Relaxed surfaces of Co2Ni3 (P4132)

Miller indices refer to the conventional cell with roughly a = 6.0 Å. A slab's termination, or an adsorbate's site, needn't be the most stable one. Unless it was free, the lattice is the bulk crystal's, which may come from another functional.

A (111) slab (24 Co and 36 Ni atoms, net moment 71.4 μB), relaxed in r2SCAN with the first 29 atoms held:
60
Lattice="8.4963 0 0 4.2482 7.358 0 0 0 23.8792" pbc="T T F"
Ni 3.825 1.105 5.953
Ni 5.627 2.76 5.953
Ni 3.293 3.493 5.953
Ni 9.503 3.985 6.452
Ni 7.196 4.494 6.452
Ni 8.79 6.237 6.452
Co 7.98 2.164 6.734
Co 11.128 5.829 6.734
Co 6.38 6.723 6.734
Co 0 0 7.284
Ni 6.038 0.671 7.393
Ni 1.81 1.793 7.393
Ni 4.896 4.894 7.393
Co 4.248 2.453 7.798
Co 3.681 0.279 8.145
Co 6.414 3.049 8.145
Co 2.649 4.03 8.145
Ni 8.836 3.45 8.698
Ni 7.066 5.338 8.698
Ni 9.586 5.927 8.698
Ni 1.455 0 9.229
Ni 7.769 1.26 9.229
Ni 3.521 6.098 9.229
Ni 5.31 1.453 9.775
Ni 2.851 2.033 9.775
Ni 4.583 3.872 9.775
Co 6.899 3.375 10.314
Co 10.62 4.287 10.314
Co 7.97 7.054 10.314
Co 8.496 4.905 10.753
Ni 9.167 2.448 10.952
Ni 6.033 5.553 10.952
Ni 10.289 6.714 10.952
Co 0 0 11.168
Co 2.13 0.629 11.618
Co 6.887 1.531 11.618
Co 3.727 5.199 11.618
Ni 4.57 1.062 12.153
Ni 2.883 2.87 12.153
Ni 5.292 3.426 12.153
Ni 7.789 3.632 12.697
Ni 9.953 4.93 12.697
Ni 7.747 6.154 12.697
Ni 8.819 1.425 13.203
Ni 5.321 6.366 13.203
Ni 11.349 6.925 13.203
Co 2.696 0.903 13.811
Co 6.367 1.883 13.811
Co 3.682 4.572 13.811
Ni 10.242 3.114 14.333
Ni 6.072 4.289 14.333
Ni 9.175 7.313 14.333
Co 4.248 2.453 14.394
Co 8.496 4.905 14.64
Co 7.995 2.737 15.109
Co 10.625 5.555 15.109
Co 6.87 6.424 15.109
Ni 7.185 0.405 15.409
Ni 1.007 0.933 15.409
Ni 4.553 6.02 15.409

A (111) slab (24 Co and 36 Ni atoms, net moment 71.3 μB), relaxed in r2SCAN with the first 31 atoms held:
60
Lattice="8.4963 0 0 4.2482 7.358 0 0 0 23.8792" pbc="T T F"
Ni 7.185 0.407 5.969
Ni 1.008 0.932 5.969
Ni 4.552 6.019 5.969
Co 7.995 2.736 6.268
Co 10.625 5.556 6.268
Co 6.869 6.424 6.268
Co 8.496 4.905 6.732
Co 4.248 2.453 7.027
Ni 10.243 3.115 7.042
Ni 6.072 4.288 7.042
Ni 9.174 7.313 7.042
Co 2.694 0.899 7.573
Co 6.371 1.883 7.573
Co 3.68 4.576 7.573
Ni 8.822 1.425 8.173
Ni 5.319 6.364 8.173
Ni 11.348 6.928 8.173
Ni 7.792 3.633 8.679
Ni 9.95 4.932 8.679
Ni 7.747 6.151 8.679
Ni 4.583 1.033 9.229
Ni 2.851 2.873 9.229
Ni 5.31 3.452 9.229
Co 2.124 0.619 9.768
Co 6.899 1.53 9.768
Co 3.722 5.209 9.768
Co 0 0 10.205
Ni 9.166 2.453 10.416
Ni 6.037 5.552 10.416
Ni 10.286 6.711 10.416
Co 8.496 4.905 10.627
Co 6.902 3.375 11.052
Co 10.619 4.29 11.052
Co 7.968 7.051 11.052
Ni 5.3 1.437 11.586
Ni 2.843 2.049 11.586
Ni 4.602 3.871 11.586
Ni 1.449 0.04 12.189
Ni 7.737 1.235 12.189
Ni 3.558 6.083 12.189
Ni 8.835 3.444 12.677
Ni 7.062 5.343 12.677
Ni 9.592 5.929 12.677
Co 3.682 0.28 13.226
Co 6.413 3.049 13.226
Co 2.649 4.029 13.226
Co 4.248 2.453 13.568
Ni 6.032 0.673 13.995
Ni 1.815 1.797 13.995
Ni 4.897 4.888 13.995
Co 0 0 14.121
Co 7.977 2.168 14.645
Co 11.126 5.824 14.645
Co 6.385 6.724 14.645
Ni 9.503 3.986 14.921
Ni 7.197 4.493 14.921
Ni 8.789 6.237 14.921
Ni 3.828 1.106 15.419
Ni 5.625 2.762 15.419
Ni 3.292 3.49 15.419

A (111) slab with H2O added as an adsorbate (24 Co, 2 H, 36 Ni and 1 O atoms, net moment 70.8 μB), relaxed in r2SCAN with the first 29 atoms held:
63
Lattice="8.4963 0 0 4.2482 7.358 0 0 0 23.8792" pbc="T T F"
Ni 3.825 1.105 5.953
Ni 5.627 2.76 5.953
Ni 3.293 3.493 5.953
Ni 9.503 3.985 6.452
Ni 7.196 4.494 6.452
Ni 8.79 6.237 6.452
Co 7.98 2.164 6.734
Co 11.128 5.829 6.734
Co 6.38 6.723 6.734
Co 0 0 7.284
Ni 6.038 0.671 7.393
Ni 1.81 1.793 7.393
Ni 4.896 4.894 7.393
Co 4.248 2.453 7.798
Co 3.681 0.279 8.145
Co 6.414 3.049 8.145
Co 2.649 4.03 8.145
Ni 8.836 3.45 8.698
Ni 7.066 5.338 8.698
Ni 9.586 5.927 8.698
Ni 1.455 0 9.229
Ni 7.769 1.26 9.229
Ni 3.521 6.098 9.229
Ni 5.31 1.453 9.775
Ni 2.851 2.033 9.775
Ni 4.583 3.872 9.775
Co 6.899 3.375 10.314
Co 10.62 4.287 10.314
Co 7.97 7.054 10.314
Co 8.496 4.906 10.752
Ni 6.031 5.553 10.945
Ni 9.164 2.448 10.952
Ni 10.289 6.716 10.951
Co 8.492 0.002 11.165
Co 2.128 0.631 11.611
Co 6.881 1.532 11.624
Co 3.726 5.197 11.621
Ni 4.561 1.057 12.161
Ni 2.875 2.876 12.158
Ni 5.295 3.428 12.162
Ni 7.803 3.624 12.7
Ni 9.953 4.946 12.698
Ni 7.734 6.146 12.697
Ni 8.808 1.414 13.213
Ni 5.323 6.377 13.179
Ni 11.354 6.919 13.197
Co 2.704 0.918 13.809
Co 6.331 1.894 13.821
Co 3.695 4.548 13.824
Ni 10.223 3.124 14.303
Ni 6.094 4.327 14.305
Ni 9.188 7.285 14.308
Co 4.231 2.442 14.498
Co 8.503 4.906 14.657
Co 7.987 2.737 15.1
Co 10.641 5.559 15.111
Co 6.872 6.441 15.104
Ni 7.2 0.424 15.391
Ni 1.018 0.961 15.418
Ni 4.549 6.058 15.371
O 4.416 2.552 16.576
H 5.291 2.157 16.721
H 4.536 3.505 16.721

A (111) slab with H2O added as an adsorbate (24 Co, 2 H, 36 Ni and 1 O atoms, net moment 70.9 μB), relaxed in r2SCAN with the first 31 atoms held:
63
Lattice="8.4963 0 0 4.2482 7.358 0 0 0 23.8792" pbc="T T F"
Ni 7.185 0.407 5.969
Ni 1.008 0.932 5.969
Ni 4.552 6.019 5.969
Co 7.995 2.736 6.268
Co 10.625 5.556 6.268
Co 6.869 6.424 6.268
Co 8.496 4.905 6.732
Co 4.248 2.453 7.027
Ni 10.243 3.115 7.042
Ni 6.072 4.288 7.042
Ni 9.174 7.313 7.042
Co 2.694 0.899 7.573
Co 6.371 1.883 7.573
Co 3.68 4.576 7.573
Ni 8.822 1.425 8.173
Ni 5.319 6.364 8.173
Ni 11.348 6.928 8.173
Ni 7.792 3.633 8.679
Ni 9.95 4.932 8.679
Ni 7.747 6.151 8.679
Ni 4.583 1.033 9.229
Ni 2.851 2.873 9.229
Ni 5.31 3.452 9.229
Co 2.124 0.619 9.768
Co 6.899 1.53 9.768
Co 3.722 5.209 9.768
Co 0 0 10.205
Ni 9.166 2.453 10.416
Ni 6.037 5.552 10.416
Ni 10.286 6.711 10.416
Co 8.496 4.905 10.627
Co 6.901 3.373 11.052
Co 10.619 4.288 11.051
Co 7.968 7.053 11.05
Ni 5.302 1.435 11.585
Ni 2.846 2.049 11.583
Ni 4.601 3.871 11.591
Ni 1.45 0.044 12.189
Ni 7.735 1.233 12.193
Ni 3.561 6.081 12.191
Ni 8.832 3.44 12.681
Ni 7.066 5.343 12.672
Ni 9.599 5.936 12.669
Co 3.685 0.288 13.233
Co 6.407 3.046 13.226
Co 2.643 4.024 13.227
Co 4.243 2.442 13.581
Ni 6.026 0.676 14.009
Ni 1.81 1.797 13.996
Ni 4.897 4.883 13.995
Co 8.493 0.002 14.127
Co 11.123 5.823 14.641
Co 6.385 6.71 14.616
Co 7.971 2.169 14.65
Ni 9.504 3.977 14.936
Ni 7.198 4.489 14.923
Ni 8.79 6.22 14.9
Ni 5.626 2.774 15.42
Ni 3.302 3.527 15.414
Ni 3.794 1.098 15.471
O 3.34 0.757 17.484
H 7.597 7.15 17.547
H 2.41 1.01 17.56

A (111) slab with H2O added as an adsorbate (24 Co, 2 H, 36 Ni and 1 O atoms, net moment 70.7 μB), relaxed in r2SCAN with the first 31 atoms held:
63
Lattice="8.4963 0 0 4.2482 7.358 0 0 0 23.8792" pbc="T T F"
Ni 7.185 0.407 5.969
Ni 1.008 0.932 5.969
Ni 4.552 6.019 5.969
Co 7.995 2.736 6.268
Co 10.625 5.556 6.268
Co 6.869 6.424 6.268
Co 8.496 4.905 6.732
Co 4.248 2.453 7.027
Ni 10.243 3.115 7.042
Ni 6.072 4.288 7.042
Ni 9.174 7.313 7.042
Co 2.694 0.899 7.573
Co 6.371 1.883 7.573
Co 3.68 4.576 7.573
Ni 8.822 1.425 8.173
Ni 5.319 6.364 8.173
Ni 11.348 6.928 8.173
Ni 7.792 3.633 8.679
Ni 9.95 4.932 8.679
Ni 7.747 6.151 8.679
Ni 4.583 1.033 9.229
Ni 2.851 2.873 9.229
Ni 5.31 3.452 9.229
Co 2.124 0.619 9.768
Co 6.899 1.53 9.768
Co 3.722 5.209 9.768
Co 0 0 10.205
Ni 9.166 2.453 10.416
Ni 6.037 5.552 10.416
Ni 10.286 6.711 10.416
Co 8.496 4.905 10.627
Co 6.903 3.376 11.047
Co 10.619 4.289 11.051
Co 7.966 7.051 11.058
Ni 5.3 1.428 11.589
Ni 2.843 2.044 11.586
Ni 4.599 3.864 11.579
Ni 1.452 0.034 12.196
Ni 7.738 1.234 12.182
Ni 3.562 6.076 12.182
Ni 8.834 3.449 12.68
Ni 7.055 5.358 12.682
Ni 9.595 5.933 12.673
Co 3.662 0.27 13.248
Co 6.414 3.05 13.214
Co 2.652 4.025 13.225
Co 4.252 2.449 13.567
Ni 6.035 0.674 13.997
Ni 1.824 1.799 13.993
Ni 4.908 4.885 13.988
Co 12.736 7.357 14.104
Co 7.983 2.162 14.639
Co 11.134 5.818 14.642
Co 6.373 6.725 14.745
Ni 9.523 3.974 14.935
Ni 7.224 4.474 14.898
Ni 8.81 6.226 14.912
Ni 3.876 1.119 15.418
Ni 5.643 2.772 15.414
Ni 3.314 3.498 15.42
H 0.885 0.123 16.849
O 5.808 6.787 16.836
H 5.314 5.954 16.896

A (111) slab with NH3 added as an adsorbate (24 Co, 3 H, 1 N and 36 Ni atoms, net moment 70.7 μB), relaxed in r2SCAN with the first 31 atoms held:
64
Lattice="8.4963 0 0 4.2482 7.358 0 0 0 23.8792" pbc="T T F"
Ni 7.185 0.407 5.969
Ni 1.008 0.932 5.969
Ni 4.552 6.019 5.969
Co 7.995 2.736 6.268
Co 10.625 5.556 6.268
Co 6.869 6.424 6.268
Co 8.496 4.905 6.732
Co 4.248 2.453 7.027
Ni 10.243 3.115 7.042
Ni 6.072 4.288 7.042
Ni 9.174 7.313 7.042
Co 2.694 0.899 7.573
Co 6.371 1.883 7.573
Co 3.68 4.576 7.573
Ni 8.822 1.425 8.173
Ni 5.319 6.364 8.173
Ni 11.348 6.928 8.173
Ni 7.792 3.633 8.679
Ni 9.95 4.932 8.679
Ni 7.747 6.151 8.679
Ni 4.583 1.033 9.229
Ni 2.851 2.873 9.229
Ni 5.31 3.452 9.229
Co 2.124 0.619 9.768
Co 6.899 1.53 9.768
Co 3.722 5.209 9.768
Co 0 0 10.205
Ni 9.166 2.453 10.416
Ni 6.037 5.552 10.416
Ni 10.286 6.711 10.416
Co 8.496 4.905 10.627
Co 7.968 7.053 11.049
Co 6.902 3.373 11.052
Co 10.619 4.289 11.051
Ni 5.302 1.433 11.585
Ni 2.848 2.049 11.581
Ni 4.601 3.871 11.592
Ni 1.451 0.043 12.188
Ni 7.736 1.234 12.193
Ni 3.561 6.081 12.19
Ni 8.83 3.441 12.682
Ni 7.065 5.345 12.671
Ni 9.598 5.938 12.67
Co 3.684 0.289 13.235
Co 6.406 3.047 13.222
Co 2.643 4.023 13.225
Co 4.241 2.44 13.58
Ni 6.026 0.678 14.007
Ni 1.81 1.798 13.988
Ni 4.899 4.883 13.994
Co 8.495 0.003 14.127
Co 7.97 2.169 14.65
Co 11.125 5.821 14.639
Co 6.387 6.712 14.62
Ni 9.507 3.976 14.938
Ni 7.201 4.487 14.919
Ni 8.794 6.219 14.899
Ni 5.626 2.781 15.414
Ni 3.307 3.53 15.411
Ni 3.792 1.093 15.491
N 3.451 0.799 17.459
H 2.505 1.091 17.677
H 7.785 7.171 17.685
H 4.088 1.318 18.052

A (111) slab with NH3 added as an adsorbate (24 Co, 3 H, 1 N and 36 Ni atoms, net moment 70.8 μB), relaxed in r2SCAN with the first 29 atoms held:
64
Lattice="8.4963 0 0 4.2482 7.358 0 0 0 23.8792" pbc="T T F"
Ni 3.825 1.105 5.953
Ni 5.627 2.76 5.953
Ni 3.293 3.493 5.953
Ni 9.503 3.985 6.452
Ni 7.196 4.494 6.452
Ni 8.79 6.237 6.452
Co 7.98 2.164 6.734
Co 11.128 5.829 6.734
Co 6.38 6.723 6.734
Co 0 0 7.284
Ni 6.038 0.671 7.393
Ni 1.81 1.793 7.393
Ni 4.896 4.894 7.393
Co 4.248 2.453 7.798
Co 3.681 0.279 8.145
Co 6.414 3.049 8.145
Co 2.649 4.03 8.145
Ni 8.836 3.45 8.698
Ni 7.066 5.338 8.698
Ni 9.586 5.927 8.698
Ni 1.455 0 9.229
Ni 7.769 1.26 9.229
Ni 3.521 6.098 9.229
Ni 5.31 1.453 9.775
Ni 2.851 2.033 9.775
Ni 4.583 3.872 9.775
Co 6.899 3.375 10.314
Co 10.62 4.287 10.314
Co 7.97 7.054 10.314
Co 8.496 4.905 10.751
Ni 9.167 2.447 10.949
Ni 6.032 5.554 10.949
Ni 10.29 6.715 10.949
Co 0 0 11.165
Co 2.132 0.631 11.62
Co 6.884 1.531 11.62
Co 3.729 5.196 11.62
Ni 4.566 1.056 12.16
Ni 2.88 2.876 12.16
Ni 5.299 3.426 12.16
Ni 7.804 3.624 12.699
Ni 9.952 4.947 12.699
Ni 7.733 6.145 12.699
Ni 8.81 1.42 13.194
Ni 5.321 6.376 13.194
Ni 11.358 6.919 13.194
Co 2.718 0.929 13.819
Co 6.332 1.89 13.819
Co 3.694 4.539 13.819
Ni 10.211 3.119 14.304
Ni 6.092 4.313 14.304
Ni 9.185 7.284 14.304
Co 4.248 2.453 14.526
Co 8.496 4.905 14.664
Co 7.989 2.726 15.097
Co 10.637 5.555 15.097
Co 6.863 6.434 15.097
Ni 7.195 0.406 15.39
Ni 1.002 0.924 15.39
Ni 4.548 6.028 15.39
N 4.248 2.453 16.579
H 4.558 1.55 16.925
H 3.312 2.635 16.925
H 4.874 3.173 16.925

A (111) slab with NH3 added as an adsorbate (24 Co, 3 H, 1 N and 36 Ni atoms, net moment 70.6 μB), relaxed in r2SCAN with the first 31 atoms held:
64
Lattice="8.4963 0 0 4.2482 7.358 0 0 0 23.8792" pbc="T T F"
Ni 7.185 0.407 5.969
Ni 1.008 0.932 5.969
Ni 4.552 6.019 5.969
Co 7.995 2.736 6.268
Co 10.625 5.556 6.268
Co 6.869 6.424 6.268
Co 8.496 4.905 6.732
Co 4.248 2.453 7.027
Ni 10.243 3.115 7.042
Ni 6.072 4.288 7.042
Ni 9.174 7.313 7.042
Co 2.694 0.899 7.573
Co 6.371 1.883 7.573
Co 3.68 4.576 7.573
Ni 8.822 1.425 8.173
Ni 5.319 6.364 8.173
Ni 11.348 6.928 8.173
Ni 7.792 3.633 8.679
Ni 9.95 4.932 8.679
Ni 7.747 6.151 8.679
Ni 4.583 1.033 9.229
Ni 2.851 2.873 9.229
Ni 5.31 3.452 9.229
Co 2.124 0.619 9.768
Co 6.899 1.53 9.768
Co 3.722 5.209 9.768
Co 0 0 10.205
Ni 9.166 2.453 10.416
Ni 6.037 5.552 10.416
Ni 10.286 6.711 10.416
Co 8.496 4.905 10.627
Co 7.969 7.049 11.046
Co 6.901 3.375 11.051
Co 10.62 4.292 11.06
Ni 5.294 1.444 11.575
Ni 2.832 2.055 11.59
Ni 4.596 3.877 11.587
Ni 1.446 0.037 12.184
Ni 7.731 1.235 12.183
Ni 3.547 6.086 12.201
Ni 8.837 3.44 12.671
Ni 7.067 5.34 12.68
Ni 9.614 5.924 12.681
Co 3.683 0.275 13.21
Co 6.408 3.048 13.223
Co 2.651 4.058 13.253
Co 4.244 2.448 13.561
Ni 6.024 0.664 13.977
Ni 1.813 1.791 13.993
Ni 4.893 4.875 13.991
Co 8.495 0.004 14.108
Co 7.967 2.165 14.64
Co 6.378 6.719 14.635
Co 11.135 5.842 14.787
Ni 9.484 3.969 14.913
Ni 7.177 4.477 14.937
Ni 8.759 6.217 14.893
Ni 3.827 1.08 15.409
Ni 5.616 2.738 15.416
Ni 3.273 3.419 15.411
N 11.441 6.279 16.806
H 11.224 7.265 16.921
H 3.913 6.13 17.071
H 10.843 5.746 17.429
